Relaxed surfaces of Sc2BC2F (Pnma)

Miller indices refer to the conventional cell with roughly a = 8.4 Å, b = 3.4 Å, c = 9.8 Å. A slab's termination, or an adsorbate's site, needn't be the most stable one. Unless it was free, the lattice is the bulk crystal's, which may come from another functional.

A (100) slab (8 B, 16 C, 8 F and 16 Sc atoms), relaxed in r2SCAN:
48
Lattice="3.414 0 0 0 9.9562 0 0 0 31.6961" pbc="T T F"
F 2.561 4.425 7.527
Sc 0.854 8.707 7.548
C 2.561 7.846 8.422
C 0.854 0.428 8.749
Sc 0.854 4.658 8.743
B 0.854 1.753 9.293
B 2.561 6.733 9.33
Sc 2.561 9.665 9.939
C 0.854 2.979 10.007
C 2.561 5.6 10.19
F 0.854 8.71 11.182
Sc 2.561 3.595 11.285
Sc 0.854 6.479 11.733
F 2.561 0.697 11.835
C 0.854 4.468 12.847
C 2.561 7 13.067
Sc 0.854 0.12 13.171
B 0.854 3.194 13.525
B 2.561 8.153 13.864
C 0.854 1.973 14.228
Sc 2.561 5.213 14.22
C 2.561 9.394 14.586
Sc 2.561 1.459 15.573
F 0.854 5.937 15.556
F 2.561 4.019 16.14
Sc 0.854 8.497 16.123
C 0.854 0.562 17.11
Sc 0.854 4.743 17.476
C 2.561 7.983 17.468
B 0.854 1.804 17.832
B 2.561 6.762 18.171
Sc 2.561 9.836 18.525
C 0.854 2.956 18.629
C 2.561 5.488 18.849
F 0.854 9.259 19.861
Sc 2.561 3.477 19.963
Sc 0.854 6.361 20.411
F 2.561 1.247 20.514
C 0.854 4.356 21.506
C 2.561 6.977 21.689
Sc 0.854 0.292 21.757
B 0.854 3.223 22.366
B 2.561 8.203 22.403
C 2.561 9.528 22.947
Sc 2.561 5.298 22.953
C 0.854 2.111 23.274
Sc 2.561 1.25 24.148
F 0.854 5.532 24.169

A (110) slab (16 B, 32 C, 16 F and 32 Sc atoms), relaxed in r2SCAN:
96
Lattice="9.2552 0 0 0 9.9562 0 0 0 27.8269" pbc="T T F"
F 0.269 4.794 7.381
Sc 0.922 1.117 7.574
C 2.03 9.38 8.021
B 2.673 8.091 8.151
B 7.715 1.653 8.325
C 7.017 2.873 8.388
Sc 2.03 5.124 8.447
C 3.166 6.81 8.507
C 8.406 0.398 8.555
Sc 7.967 4.658 8.847
Sc 0.224 8.498 9.129
F 4.727 1.145 9.277
C 1.694 2.175 9.255
Sc 5.219 3.353 9.597
F 0.492 5.926 9.59
Sc 6.506 9.749 9.581
Sc 2.866 0.302 9.851
C 6.111 5.405 9.881
B 6.762 6.691 9.891
C 7.526 7.88 9.94
B 2.393 3.187 9.957
C 3.055 4.383 10.414
Sc 4.034 6.458 10.519
Sc 9.115 1.545 10.638
F 8.64 3.992 10.741
F 4.548 8.935 10.656
C 0.963 9.455 11.072
B 1.621 8.217 11.443
C 7.145 0.508 11.606
B 6.476 1.776 11.56
C 5.757 2.978 11.65
Sc 1.165 5.209 11.563
C 2.248 7.029 11.879
F 3.412 1.002 12.05
Sc 6.748 4.878 11.97
Sc 8.143 8.51 12.07
F 8.608 5.942 12.531
Sc 3.848 3.56 12.632
C 0.52 2.112 12.693
Sc 5.205 9.722 12.704
Sc 1.588 0.296 13.108
C 4.828 5.514 13.086
C 6.32 7.924 13.129
B 1.147 3.247 13.248
B 5.509 6.775 13.154
C 1.795 4.476 13.647
Sc 7.898 1.512 13.871
F 3.354 9.104 13.862
F 7.381 4.126 13.965
Sc 2.837 6.49 13.956
C 8.939 9.454 14.18
B 0.332 8.225 14.579
C 5.907 0.536 14.741
B 5.226 1.797 14.673
C 4.415 2.946 14.698
Sc 9.146 5.274 14.719
Sc 5.529 4.744 15.122
C 0.959 7.091 15.134
Sc 6.887 8.538 15.195
F 2.127 0.963 15.295
Sc 2.591 3.531 15.757
F 7.323 5.98 15.777
C 8.487 2.051 15.948
Sc 3.986 9.856 15.857
C 3.59 5.486 16.221
C 4.978 7.956 16.177
Sc 0.314 0.231 16.264
B 4.259 6.754 16.266
B 9.114 3.239 16.383
C 0.516 4.477 16.755
F 2.095 8.97 17.086
F 6.186 3.957 17.171
Sc 1.62 6.523 17.189
Sc 6.701 1.48 17.308
C 7.68 9.361 17.413
C 4.623 0.427 17.946
B 3.973 1.713 17.936
C 3.208 2.902 17.887
B 8.341 8.165 17.869
Sc 7.869 5.28 17.975
F 0.987 0.948 18.237
Sc 4.228 4.77 18.246
Sc 5.515 8.331 18.229
F 6.007 6.123 18.549
C 9.04 7.153 18.572
Sc 1.255 3.52 18.698
Sc 2.768 9.636 18.98
C 7.569 1.832 19.32
C 2.329 5.376 19.272
Sc 8.704 0.146 19.38
C 3.717 7.851 19.439
B 3.02 6.631 19.502
B 8.062 3.113 19.676
C 8.705 4.402 19.806
Sc 0.557 6.096 20.253
F 1.21 9.772 20.445

A (111) slab (16 B, 32 C, 16 F and 32 Sc atoms), relaxed in r2SCAN:
96
Lattice="9.2552 0 0 1.2593 10.4497 0 0 0 26.774" pbc="T T F"
F 1.519 7.934 7.505
F 6.112 0.657 7.65
C 3.07 2.698 7.567
Sc 4.178 0.96 7.925
Sc 6.219 4.51 7.963
Sc 9.207 6.791 8.124
B 3.706 3.756 8.252
Sc 1.329 1.777 8.618
C 7.185 6.273 8.69
B 4.769 9.241 8.732
C 3.691 10.24 8.67
F 0.777 5.127 8.911
C 6.076 8.728 8.901
C 4.375 4.794 9.048
B 7.314 7.83 9.059
Sc 1.614 9.29 9.113
C 8.607 0.806 9.186
B 7.91 2.066 9.232
C 7.157 3.267 9.442
C 8.786 8.291 9.558
Sc 7.85 10.244 9.619
Sc 5.205 6.69 9.907
F 4.738 1.246 9.986
Sc 2.467 5.108 10.19
Sc 8.023 4.976 10.468
C 1.676 2.074 10.714
Sc 5.221 3.406 10.817
Sc 2.855 0.191 10.862
C 3.246 6.95 10.91
B 2.73 8.217 11.258
F 9.868 5.572 11.404
B 2.47 2.952 11.464
F 5.348 9.098 11.515
C 2.145 9.526 11.462
Sc 9.04 1.134 11.59
C 6.126 5.378 11.698
Sc 9.327 8.35 11.838
C 8.282 10.296 12.005
C 3.182 4.021 12.092
B 6.434 1.115 12.345
F 8.574 3.615 12.255
B 6.866 6.452 12.327
C 5.858 2.366 12.679
Sc 4.025 5.948 12.923
F 3.328 0.536 12.985
C 7.68 7.415 12.965
Sc 6.566 9.251 13.085
Sc 1.163 4.466 13.233
Sc 6.833 4.057 13.541
Sc 2.689 9.721 13.689
C 0.316 1.107 13.809
F 4.668 7.986 13.789
Sc 3.971 2.575 13.851
C 2.138 6.157 14.095
B 1.13 2.07 14.447
B 1.562 7.408 14.429
F 8.678 4.908 14.519
C 4.814 4.502 14.682
C 10.228 8.676 14.769
Sc 7.924 0.172 14.936
C 1.87 3.144 15.076
Sc 8.211 7.388 15.184
B 5.525 5.57 15.31
C 7.11 9.446 15.312
F 3.908 9.874 15.259
F 7.383 2.95 15.37
B 5.265 0.305 15.516
C 4.75 1.572 15.864
Sc 5.14 8.332 15.912
Sc 2.775 5.117 15.957
C 6.32 6.449 16.06
Sc 9.228 3.547 16.306
Sc 5.529 3.415 16.584
F 3.258 7.277 16.788
Sc 2.791 1.833 16.867
C 8.465 0.231 17.216
Sc 1.405 8.728 17.155
C 0.839 5.255 17.332
B 9.341 6.456 17.542
C 8.644 7.717 17.588
B 0.682 0.692 17.715
C 3.621 3.729 17.726
Sc 7.641 9.682 17.661
F 7.219 3.395 17.863
C 3.18 10.244 17.873
B 4.486 9.731 18.042
C 0.811 2.249 18.084
C 5.564 8.732 18.104
Sc 6.667 6.746 18.156
B 4.29 4.766 18.522
Sc 8.045 1.732 18.65
Sc 1.777 4.012 18.811
Sc 3.818 7.562 18.849
F 1.883 7.865 19.124
C 4.926 5.825 19.207
F 6.477 0.588 19.269

A (011) slab (16 B, 32 C, 16 F and 32 Sc atoms), relaxed in r2SCAN:
96
Lattice="8.6025 0 0 0 10.5253 0 0 0 27.1534" pbc="T T F"
Sc 8.506 0.24 7.737
F 4.642 0.732 7.742
Sc 4.398 5.502 7.737
F 8.262 5.995 7.742
C 7.385 1.906 8.34
C 1.795 3.322 8.303
C 5.519 7.169 8.34
C 2.506 8.585 8.303
Sc 2.978 1.643 8.383
B 6.554 3.063 8.445
Sc 1.323 6.906 8.383
B 6.35 8.325 8.445
C 5.663 4.159 8.703
C 7.241 9.422 8.703
B 2.312 4.488 8.875
B 1.989 9.751 8.875
C 1.408 0.468 9.403
Sc 5.982 0.58 9.366
C 2.893 5.73 9.403
Sc 6.922 5.843 9.366
Sc 0.277 2.415 9.952
Sc 4.025 7.677 9.952
F 4.06 1.776 10.114
F 0.241 7.038 10.114
Sc 4.503 4.161 10.704
F 8.345 4.548 10.72
Sc 8.401 9.424 10.704
F 4.558 9.811 10.72
Sc 2.657 0.537 11.334
Sc 1.644 5.799 11.334
C 7.28 0.747 11.359
C 5.624 6.009 11.359
B 6.566 1.936 11.722
B 6.338 7.199 11.722
C 1.498 2.249 11.848
C 2.803 7.512 11.848
C 5.824 3.078 12.092
C 7.08 8.341 12.092
B 2.273 3.361 12.21
B 2.029 8.624 12.21
C 3.014 4.529 12.599
C 1.288 9.792 12.599
Sc 6.973 4.76 12.661
Sc 5.931 10.022 12.661
F 4 0.597 13.036
F 0.301 5.86 13.036
Sc 0.185 1.126 13.243
Sc 4.117 6.389 13.243
Sc 4.486 3.029 13.91
Sc 8.418 8.292 13.91
F 8.302 3.558 14.117
F 4.602 8.821 14.117
Sc 1.63 4.658 14.492
Sc 2.672 9.921 14.492
C 5.589 4.889 14.555
C 7.315 10.151 14.555
B 6.574 0.794 14.943
B 6.33 6.057 14.943
C 1.522 1.077 15.061
C 2.779 6.34 15.061
C 5.8 1.906 15.306
C 7.104 7.169 15.306
B 2.265 2.219 15.431
B 2.036 7.482 15.431
C 2.979 3.409 15.795
Sc 6.958 3.619 15.82
C 1.322 8.671 15.795
Sc 5.945 8.881 15.82
F 0.257 4.87 16.434
Sc 4.1 5.257 16.449
F 4.044 10.132 16.434
Sc 0.202 10.52 16.449
F 8.361 2.38 17.04
F 4.543 7.642 17.04
Sc 4.578 1.741 17.201
Sc 8.326 7.003 17.201
Sc 1.681 3.575 17.788
C 5.709 3.688 17.75
Sc 2.621 8.838 17.788
C 7.194 8.95 17.75
B 6.291 4.93 18.278
B 6.613 10.193 18.278
C 2.94 5.259 18.45
C 1.362 10.521 18.45
B 2.252 1.093 18.708
B 2.049 6.355 18.708
C 3.084 2.249 18.814
Sc 7.279 2.512 18.771
C 1.218 7.511 18.814
Sc 5.624 7.775 18.771
C 6.096 0.833 18.85
C 6.808 6.096 18.85
F 0.341 3.423 19.411
Sc 4.204 3.916 19.416
F 3.961 8.686 19.411
Sc 0.097 9.178 19.416
